Relaxed structures: P63/mmc AuSn(10-11) on F-43m LiZnP(110)

4 cells of AuSn(10-11) on 5 of LiZnP(110), with [11-2-3] along [1-1-2]; the film is strained by +0.9% and −2.8% in the plane and +1.5% along its normal. The learned potential PET-MAD placed the film on the substrate, for up to three pairs of terminations. DFT then relaxed up to 6 Å on each side of the interface, with the rest of the substrate held and the rest of the film rigid, and the same atoms of each slab alone.

The interface (32 Au, 55 Li, 55 P, 32 Sn and 55 Zn atoms), relaxed in r2SCAN+rVV10:
229
Lattice="4.023 5.6894 0 -12.0691 11.3789 0 0 0 48" pbc="T T F"
Li -4.021 5.625 7.403
Li 0.002 5.625 7.403
Li -8.044 11.315 7.403
Li -4.021 11.314 7.403
Li -8.044 17.004 7.403
P -6.033 7.103 7.594
P -2.01 7.103 7.594
P 2.013 7.103 7.594
P -10.056 12.792 7.594
P -6.033 12.792 7.594
Zn 0 2.505 8.036
Zn -8.046 8.194 8.036
Zn -4.023 8.194 8.036
Zn 0 8.194 8.036
Zn -8.046 13.884 8.036
P -4.022 4.304 9.589
P 0.001 4.304 9.589
Zn -6.033 5.736 9.59
Zn -2.01 5.736 9.59
Zn 2.013 5.736 9.59
P -8.045 9.994 9.589
P -4.022 9.994 9.589
Zn -10.056 11.425 9.59
Zn -6.033 11.425 9.59
P -8.045 15.683 9.589
Li -2.011 2.892 9.692
Li 2.012 2.892 9.692
Li -6.034 8.582 9.692
Li -2.011 8.582 9.692
Li -6.034 14.271 9.692
Zn 0 2.832 11.639
Li -4.021 5.682 11.63
Li 0.002 5.682 11.63
P -6.034 7.106 11.646
P -2.011 7.106 11.646
P 2.012 7.106 11.646
Zn -8.046 8.521 11.639
Zn -4.023 8.521 11.639
Zn 0 8.521 11.639
Li -8.044 11.372 11.63
Li -4.021 11.372 11.63
P -10.057 12.796 11.646
P -6.034 12.796 11.646
Zn -8.046 14.21 11.639
Li -8.044 17.061 11.63
Li -2.011 2.845 13.635
Li 2.011 2.845 13.635
P -4.023 4.267 13.635
P 0 4.267 13.635
Zn -6.035 5.689 13.635
Zn -2.011 5.689 13.635
Zn 2.011 5.689 13.635
Li -6.034 8.534 13.635
Li -2.011 8.534 13.635
P -8.046 9.957 13.635
P -4.023 9.957 13.635
Zn -10.058 11.379 13.635
Zn -6.035 11.379 13.635
Li -6.034 14.224 13.635
P -8.046 15.646 13.635
Li 0 0 15.646
Zn 0 2.845 15.646
Li -4.023 5.689 15.646
Li 0 5.689 15.646
P -6.035 7.112 15.646
P -2.011 7.112 15.646
P 2.012 7.112 15.646
Zn -8.046 8.534 15.646
Zn -4.023 8.534 15.646
Zn 0 8.534 15.646
Li -8.046 11.379 15.646
Li -4.023 11.379 15.646
P -10.058 12.801 15.646
P -6.035 12.801 15.646
Zn -8.046 14.224 15.646
Li -2.011 2.845 17.658
Li 2.012 2.845 17.658
P -4.023 4.267 17.658
P 0 4.267 17.658
Zn -6.035 5.689 17.658
Zn -2.011 5.689 17.658
Zn 2.011 5.689 17.658
Li -6.034 8.534 17.658
Li -2.011 8.534 17.658
P -8.046 9.957 17.658
P -4.023 9.957 17.658
Zn -10.058 11.379 17.658
Zn -6.035 11.379 17.658
Li -6.034 14.224 17.658
P -8.046 15.646 17.658
Li 0 0 19.669
Zn 0 2.845 19.669
Li -4.023 5.689 19.669
Li 0 5.689 19.669
P -6.035 7.112 19.669
P -2.011 7.112 19.669
P 2.012 7.112 19.669
Zn -8.046 8.534 19.669
Zn -4.023 8.534 19.669
Zn 0 8.534 19.669
Li -8.046 11.379 19.669
Li -4.023 11.379 19.669
P -10.058 12.801 19.669
P -6.035 12.801 19.669
Zn -8.046 14.224 19.669
Li -2.011 2.845 21.681
Li 2.011 2.845 21.681
P -4.023 4.267 21.681
P 0 4.267 21.681
Zn -6.035 5.689 21.681
Zn -2.011 5.689 21.681
Zn 2.011 5.689 21.681
Li -6.034 8.534 21.681
Li -2.011 8.534 21.681
P -8.046 9.957 21.681
P -4.023 9.957 21.681
Zn -10.058 11.379 21.681
Zn -6.035 11.379 21.681
Li -6.034 14.224 21.681
P -8.046 15.646 21.681
Zn -0.003 2.859 23.694
Li -4.008 5.69 23.692
Li -0.002 5.689 23.698
Li 3.997 5.698 23.675
P -6.032 7.094 23.688
P -2.003 7.112 23.705
P 2.009 7.128 23.672
Zn -8.03 8.519 23.687
Zn -4.012 8.524 23.706
Zn 0.003 8.542 23.689
Li -8.038 11.379 23.678
Li -4.022 11.36 23.71
P -10.062 12.79 23.653
P -6.032 12.796 23.676
Zn -8.064 14.222 23.685
Li 1.97 2.838 25.625
Zn -10.068 11.331 25.604
Li -6.055 14.323 25.585
Li -1.985 2.857 25.679
P -4.005 4.293 25.703
P 0.019 4.303 25.739
Zn 2 5.729 25.677
Li -5.983 8.534 25.65
Li -1.999 8.563 25.695
P -8.024 9.975 25.719
Zn -6.033 11.344 25.663
Zn -2.007 11.35 25.712
P -8.087 15.693 25.714
Zn -1.979 5.689 25.752
P -4.02 9.948 25.763
Zn -8.032 8.249 27.34
Zn -8.135 13.958 27.348
Zn 0.011 2.642 27.517
Zn 0.052 8.364 27.494
P -6.069 12.862 27.495
P -10.073 12.651 27.571
P -6.03 7.063 27.679
P -1.943 7.138 27.721
P 2.047 7.094 27.719
Zn -3.978 8.353 27.654
Li -3.824 5.465 27.983
Li -4.286 11.18 28.031
Li 0.337 5.338 28.209
Li -8.052 16.874 28.227
Li -8.072 11.182 28.288
Au -2.045 3.569 29.249
Au 2.027 2.913 29.409
Au -2.093 11.189 29.525
Au -6.113 12.494 29.847
Au -3.053 8.711 30.185
Sn -1.567 6.113 30.269
Sn -5.547 7.841 30.805
Sn -9.585 9.296 30.762
Sn 2.589 4.99 30.917
Au 0.89 7.245 31.014
Sn -0.277 9.725 30.969
Au -7.02 10.182 30.997
Au -10.956 11.718 30.975
Sn -0.305 2.676 31.211
Sn -4.292 11.045 31.31
Sn -8.414 12.716 31.352
Au -3.47 6.521 32.246
Au -7.719 7.966 32.604
Au 0.481 5.068 32.706
Au -7.618 15.115 32.723
Sn -2.894 8.816 33.733
Au -4.364 4.263 33.895
Sn 1.099 7.528 33.855
Sn -6.883 10.381 33.869
Sn -10.917 11.819 33.878
Au -0.348 2.827 34.096
Au -4.2 11.337 34.111
Au -8.31 12.79 34.173
Sn -1.782 5.351 34.327
Sn -5.614 6.768 34.263
Sn -5.73 13.816 34.435
Sn 2.295 3.832 34.482
Au 3.036 6.308 35.685
Au -0.987 7.73 35.685
Au -5.01 9.153 35.685
Au -9.033 10.575 35.685
Sn -0.339 3.025 37.042
Sn -4.362 4.447 37.042
Sn -4.362 11.559 37.042
Sn -8.385 12.981 37.042
Au 2.279 4.082 37.283
Au -1.744 5.504 37.283
Au -5.767 6.926 37.283
Au -5.767 14.038 37.283
Sn 0.869 6.538 37.496
Sn -3.154 7.96 37.496
Sn -7.177 9.383 37.496
Sn -11.2 10.805 37.496
Au -2.517 3.229 38.858
Au -2.517 10.34 38.858
Au -6.54 11.763 38.858
Au -10.563 13.185 38.858
Sn 2.087 4.209 40.205
Sn -1.936 5.632 40.205
Sn -5.959 7.054 40.205
Sn -5.959 14.166 40.205
Au 0.621 6.496 40.3
Au -3.402 7.918 40.3
Au -7.425 9.341 40.3
Au -7.425 16.453 40.3
Sn -0.733 1.884 40.642
Sn -0.733 8.996 40.642
Sn -4.756 10.418 40.642
Sn -8.779 11.841 40.642

The strained slab of P63/mmc AuSn(10-11) alone (32 Au and 32 Sn atoms), relaxed in r2SCAN+rVV10:
64
Lattice="4.023 5.6894 0 -12.0691 11.3789 0 0 0 24" pbc="T T F"
Au -2.052 4.043 6.62
Au -2.052 11.155 6.62
Au -6.076 12.578 6.619
Au -10.099 14 6.618
Sn 2.558 5.087 7.215
Sn -1.466 6.51 7.216
Sn -5.489 7.932 7.216
Sn -9.512 9.354 7.217
Au 1.081 7.35 7.749
Au -2.942 8.772 7.75
Au -6.965 10.195 7.75
Au -10.988 11.617 7.749
Sn -0.295 2.632 8.113
Sn -0.295 9.744 8.114
Sn -4.319 11.167 8.113
Sn -8.342 12.59 8.113
Au 0.534 5.076 9.282
Au -3.489 6.499 9.282
Au -7.513 7.921 9.283
Au -7.513 15.033 9.283
Sn 1.162 7.502 10.647
Sn -2.861 8.925 10.647
Sn -6.884 10.348 10.647
Sn -10.907 11.77 10.647
Au -0.236 2.874 10.962
Au -4.258 4.297 10.963
Au -4.258 11.409 10.963
Au -8.281 12.831 10.962
Sn 2.389 3.914 11.114
Sn -1.633 5.337 11.113
Sn -5.656 6.76 11.113
Sn -5.657 13.871 11.113
Au 3.039 6.304 12.472
Au -0.984 7.726 12.472
Au -5.007 9.149 12.472
Au -9.03 10.571 12.472
Sn -0.336 3.021 13.829
Sn -4.359 4.443 13.829
Sn -4.358 11.555 13.829
Sn -8.381 12.977 13.829
Au 2.283 4.078 14.069
Au -1.74 5.5 14.069
Au -5.763 6.922 14.069
Au -5.763 14.034 14.069
Sn 0.872 6.534 14.283
Sn -3.151 7.956 14.283
Sn -7.174 9.378 14.283
Sn -11.197 10.801 14.283
Au -2.514 3.224 15.645
Au -2.514 10.336 15.645
Au -6.536 11.759 15.645
Au -10.56 13.181 15.645
Sn 2.09 4.205 16.991
Sn -1.933 5.627 16.991
Sn -5.956 7.05 16.991
Sn -5.956 14.162 16.991
Au 0.625 6.492 17.087
Au -3.398 7.914 17.087
Au -7.421 9.337 17.087
Au -7.421 16.448 17.087
Sn -0.73 1.88 17.429
Sn -0.73 8.992 17.429
Sn -4.753 10.414 17.429
Sn -8.776 11.837 17.429

The interface (32 Au, 55 Li, 55 P, 32 Sn and 55 Zn atoms), relaxed in r2SCAN+rVV10:
229
Lattice="4.023 5.6894 0 -12.0691 11.3789 0 0 0 48" pbc="T T F"
Li -4.021 5.625 7.288
Li 0.002 5.625 7.288
Li -8.044 11.315 7.288
Li -4.021 11.314 7.288
Li -8.044 17.004 7.288
P -6.033 7.103 7.479
P -2.01 7.103 7.479
P 2.013 7.103 7.479
P -10.056 12.792 7.479
P -6.033 12.792 7.479
Zn 0 2.505 7.921
Zn -8.046 8.194 7.921
Zn -4.023 8.194 7.921
Zn 0 8.194 7.921
Zn -8.046 13.884 7.921
P -4.022 4.304 9.474
P 0.001 4.304 9.474
Zn -6.033 5.736 9.475
Zn -2.01 5.736 9.475
Zn 2.013 5.736 9.475
P -8.045 9.994 9.474
P -4.022 9.994 9.474
Zn -10.056 11.425 9.475
Zn -6.033 11.425 9.475
P -8.045 15.683 9.474
Li -2.011 2.892 9.577
Li 2.012 2.892 9.577
Li -6.034 8.582 9.577
Li -2.011 8.582 9.577
Li -6.034 14.271 9.577
Zn 0 2.832 11.524
Li -4.021 5.682 11.515
Li 0.002 5.682 11.515
P -6.034 7.106 11.531
P -2.011 7.106 11.531
P 2.012 7.106 11.531
Zn -8.046 8.521 11.524
Zn -4.023 8.521 11.524
Zn 0 8.521 11.524
Li -8.044 11.372 11.515
Li -4.021 11.372 11.515
P -10.057 12.796 11.531
P -6.034 12.796 11.531
Zn -8.046 14.21 11.524
Li -8.044 17.061 11.515
Li -2.011 2.845 13.52
Li 2.011 2.845 13.52
P -4.023 4.267 13.52
P 0 4.267 13.52
Zn -6.035 5.689 13.52
Zn -2.011 5.689 13.52
Zn 2.011 5.689 13.52
Li -6.034 8.534 13.52
Li -2.011 8.534 13.52
P -8.046 9.957 13.52
P -4.023 9.957 13.52
Zn -10.058 11.379 13.52
Zn -6.035 11.379 13.52
Li -6.034 14.224 13.52
P -8.046 15.646 13.52
Li 0 0 15.531
Zn 0 2.845 15.531
Li -4.023 5.689 15.531
Li 0 5.689 15.531
P -6.035 7.112 15.531
P -2.011 7.112 15.531
P 2.012 7.112 15.531
Zn -8.046 8.534 15.531
Zn -4.023 8.534 15.531
Zn 0 8.534 15.531
Li -8.046 11.379 15.531
Li -4.023 11.379 15.531
P -10.058 12.801 15.531
P -6.035 12.801 15.531
Zn -8.046 14.224 15.531
Li -2.011 2.845 17.543
Li 2.012 2.845 17.543
P -4.023 4.267 17.543
P 0 4.267 17.543
Zn -6.035 5.689 17.543
Zn -2.011 5.689 17.543
Zn 2.011 5.689 17.543
Li -6.034 8.534 17.543
Li -2.011 8.534 17.543
P -8.046 9.957 17.543
P -4.023 9.957 17.543
Zn -10.058 11.379 17.543
Zn -6.035 11.379 17.543
Li -6.034 14.224 17.543
P -8.046 15.646 17.543
Li 0 0 19.554
Zn 0 2.845 19.554
Li -4.023 5.689 19.554
Li 0 5.689 19.554
P -6.035 7.112 19.554
P -2.011 7.112 19.554
P 2.012 7.112 19.554
Zn -8.046 8.534 19.554
Zn -4.023 8.534 19.554
Zn 0 8.534 19.554
Li -8.046 11.379 19.554
Li -4.023 11.379 19.554
P -10.058 12.801 19.554
P -6.035 12.801 19.554
Zn -8.046 14.224 19.554
Li -2.011 2.845 21.566
Li 2.011 2.845 21.566
P -4.023 4.267 21.566
P 0 4.267 21.566
Zn -6.035 5.689 21.566
Zn -2.011 5.689 21.566
Zn 2.011 5.689 21.566
Li -6.034 8.534 21.566
Li -2.011 8.534 21.566
P -8.046 9.957 21.566
P -4.023 9.957 21.566
Zn -10.058 11.379 21.566
Zn -6.035 11.379 21.566
Li -6.034 14.224 21.566
P -8.046 15.646 21.566
P -6.038 12.776 23.529
Zn 0.012 2.837 23.571
Li -4.018 5.703 23.577
Li 0.005 5.695 23.564
Li 4.014 5.682 23.572
P -6.017 7.127 23.591
P -2.001 7.109 23.582
P 2.015 7.121 23.572
Zn -8.051 8.515 23.566
Zn -4.001 8.549 23.588
Zn 0.002 8.537 23.576
Li -8.052 11.364 23.567
Li -4.003 11.388 23.58
P -10.062 12.779 23.566
Zn -8.052 14.196 23.557
Li 2.004 2.843 25.545
Zn 2.007 5.68 25.548
Zn -10.061 11.3 25.544
Zn -6.057 11.353 25.534
Li -6.062 14.178 25.523
Li -2.002 2.888 25.561
P -4.011 4.304 25.606
P 0.025 4.274 25.57
Zn -6.011 5.729 25.62
Zn -1.962 5.675 25.603
Li -5.986 8.618 25.563
Li -1.971 8.553 25.555
P -8.065 9.921 25.56
P -3.967 10 25.611
P -8.064 15.613 25.577
Zn -8.146 8.385 27.43
Zn 0.032 2.768 27.495
P 2.034 7.163 27.53
Zn -3.889 8.521 27.539
Zn 0.02 8.504 27.55
P -10.075 12.737 27.479
P -6.087 12.695 27.455
Zn -8.057 14.036 27.487
Li -8.039 17.039 27.544
Li -4.028 5.686 27.639
P -1.908 7.064 27.569
P -5.989 7.276 27.585
Li 0.229 5.513 27.749
Li -8.091 11.207 27.778
Li -4.051 11.327 27.858
Sn 2.793 4.685 29.825
Au -4.14 4.334 29.872
Sn -1.689 5.843 29.939
Au 0.169 3.738 29.953
Sn -9.038 9.13 29.952
Sn -2.854 9.567 29.951
Sn -2.225 2.392 30.132
Sn -5.459 6.829 30.137
Sn -10.349 12.8 30.157
Au -7.763 13.722 30.239
Sn -6.644 11.202 30.396
Au -4.119 12.028 30.53
Au -10.982 10.442 31.525
Au 0.924 5.931 31.657
Au -3.117 7.397 31.664
Au -7.015 8.683 31.823
Sn 0.248 3.566 33
Sn -3.712 4.992 33.025
Sn -7.752 13.595 33.02
Au -2.269 9.629 33.216
Sn -3.767 12.041 33.25
Au -2.317 2.476 33.278
Au -6.39 11.064 33.294
Au -10.369 12.498 33.364
Sn 3.149 5.723 33.479
Sn -0.915 7.18 33.539
Sn -8.971 10.054 33.517
Sn -4.868 8.639 33.596
Au -1.604 4.78 34.878
Au -5.627 6.203 34.878
Au -5.627 13.315 34.878
Au -9.65 14.737 34.878
Sn -2.279 2.366 36.192
Sn -2.279 9.478 36.192
Sn -6.302 10.9 36.192
Sn -10.325 12.322 36.192
Au 3.154 5.578 36.445
Au -0.869 7 36.445
Au -4.892 8.422 36.445
Au -8.915 9.845 36.445
Sn 0.547 4.523 36.704
Sn -3.476 5.945 36.704
Sn -7.499 7.368 36.704
Sn -7.499 14.479 36.704
Au -0.117 2.125 38.038
Au -0.117 9.237 38.038
Au -4.14 10.659 38.038
Au -8.164 12.082 38.038
Sn 3.148 5.348 39.257
Sn -0.875 6.771 39.257
Sn -4.898 8.193 39.257
Sn -8.921 9.615 39.257
Au 0.559 4.355 39.633
Au -3.464 5.777 39.633
Au -7.487 7.2 39.633
Au -7.487 14.312 39.633
Sn -1.996 3.469 40.002
Sn -1.996 10.58 40.002
Sn -6.019 12.003 40.002
Sn -10.042 13.425 40.002
Au 1.369 6.748 40.788
Au -2.654 8.171 40.788
Au -6.677 9.593 40.788
Au -10.7 11.015 40.788

The strained slab of P63/mmc AuSn(10-11) alone (32 Au and 32 Sn atoms), relaxed in r2SCAN+rVV10:
64
Lattice="4.023 5.6894 0 -12.0691 11.3789 0 0 0 24" pbc="T T F"
Sn -1.248 6.022 6.548
Sn -5.27 7.442 6.549
Sn -9.292 8.865 6.55
Sn 2.797 4.608 6.551
Au 0.048 3.491 6.93
Au -3.983 4.908 6.926
Au -3.99 12.021 6.928
Au -8.015 13.444 6.926
Sn -2.506 2.643 7.045
Sn -2.514 9.753 7.047
Sn -6.543 11.172 7.045
Sn -10.568 12.587 7.037
Au 0.984 5.896 8.294
Au -3.043 7.318 8.302
Au -7.063 8.736 8.305
Au -7.056 15.843 8.316
Sn 0.335 3.537 9.718
Sn -3.689 4.956 9.717
Sn -3.689 12.065 9.719
Sn -7.713 13.483 9.718
Au -2.267 2.502 9.911
Au -2.265 9.611 9.912
Au -6.289 11.034 9.91
Au -10.317 12.461 9.906
Sn 3.158 5.715 10.138
Sn -0.862 7.135 10.137
Sn -4.885 8.56 10.143
Sn -8.906 9.984 10.146
Au -1.532 4.728 11.521
Au -5.555 6.151 11.521
Au -5.555 13.262 11.521
Au -9.579 14.685 11.521
Sn -2.207 2.314 12.835
Sn -2.207 9.425 12.835
Sn -6.23 10.848 12.835
Sn -10.253 12.27 12.835
Au 3.226 5.525 13.088
Au -0.797 6.948 13.088
Au -4.82 8.37 13.088
Au -8.843 9.792 13.088
Sn 0.619 4.471 13.347
Sn -3.404 5.893 13.347
Sn -7.427 7.315 13.347
Sn -7.427 14.427 13.347
Au -0.045 2.073 14.682
Au -0.045 9.185 14.682
Au -4.069 10.607 14.682
Au -8.091 12.03 14.682
Sn 3.22 5.296 15.901
Sn -0.803 6.718 15.901
Sn -4.826 8.14 15.901
Sn -8.849 9.563 15.901
Au 0.631 4.303 16.276
Au -3.392 5.725 16.276
Au -7.415 7.147 16.276
Au -7.415 14.259 16.276
Sn -1.924 3.416 16.646
Sn -1.924 10.528 16.646
Sn -5.947 11.95 16.646
Sn -9.97 13.373 16.646
Au 1.441 6.696 17.431
Au -2.582 8.118 17.431
Au -6.605 9.541 17.431
Au -10.628 10.963 17.431
